Relaxed crystal structures

Rb2LiVCl6 (R-3m), relaxed in r2SCAN:
{"group": "R-3m", "cell": {"a": 7.044, "c": 35}, "sites": [["Rb", "6c", 0, 0, 0.1258], ["Rb", "6c", 0, 0, 0.2909], ["Li", "6c", 0, 0, 0.4126], ["V", "3a", 0, 0, 0], ["V", "3b", 0, 0, 0.5], ["Cl", "18h", 0.1582, 0.8418, 0.4598], ["Cl", "18h", 0.1601, 0.8399, 0.0393]]}

LiNiVF6 (P42nm), relaxed in r2SCAN:
{"group": "P4_2nm", "cell": {"a": 4.613, "c": 9.094}, "sites": [["Li", "2a", 0, 0, 0], ["Ni", "2a", 0, 0, 0.3329], ["V", "2a", 0, 0, 0.6683], ["F", "4c", 0.3052, 0.3052, 0.005], ["F", "4c", 0.3037, 0.3037, 0.3299], ["F", "4c", 0.2948, 0.2948, 0.6679]]}

LiV2F6 (R3), relaxed in r2SCAN:
{"group": "R3", "cell": {"a": 5.089, "c": 13.924}, "sites": [["Li", "3a", 0, 0, 0.295], ["V", "3a", 0, 0, -0.0052], ["V", "3a", 0, 0, 0.4962], ["F", "9b", 0.0518, 0.3518, 0.0721], ["F", "9b", 0.6696, 0.9832, 0.5784]]}

LiCrVF6 (P42nm), relaxed in r2SCAN:
{"group": "P4_2nm", "cell": {"a": 4.66, "c": 9.169}, "sites": [["Li", "2a", 0, 0, 0], ["Cr", "2a", 0, 0, 0.3329], ["V", "2a", 0, 0, 0.6699], ["F", "4c", 0.1906, 0.1906, 0.1727], ["F", "4c", 0.1937, 0.1937, 0.4919], ["F", "4c", 0.2063, 0.2063, 0.8364]]}

LiCrVF6 (P-31c), relaxed in r2SCAN:
{"group": "P-31c", "cell": {"a": 4.988, "c": 8.986}, "sites": [["V", "2b", 0, 0, 0], ["Li", "2c", "1/3", "2/3", 0.25], ["Cr", "2d", "2/3", "1/3", 0.25], ["F", "12i", 0.3459, 0.0095, 0.1317]]}

LiCrVF6 (P-31c), relaxed in r2SCAN:
{"group": "P-31c", "cell": {"a": 4.979, "c": 8.864}, "sites": [["Cr", "2b", 0, 0, 0], ["Li", "2c", "1/3", "2/3", 0.25], ["V", "2d", "2/3", "1/3", 0.25], ["F", "12i", 0.3186, -0.0073, 0.125]]}

LiCrVF6 (P312), relaxed in r2SCAN:
{"group": "P312", "cell": {"a": 4.98, "c": 4.438}, "sites": [["Cr", "1a", 0, 0, 0], ["Li", "1d", "1/3", "2/3", 0.5], ["V", "1f", "2/3", "1/3", 0.5], ["F", "6l", 0.3193, -0.006, 0.2499]]}
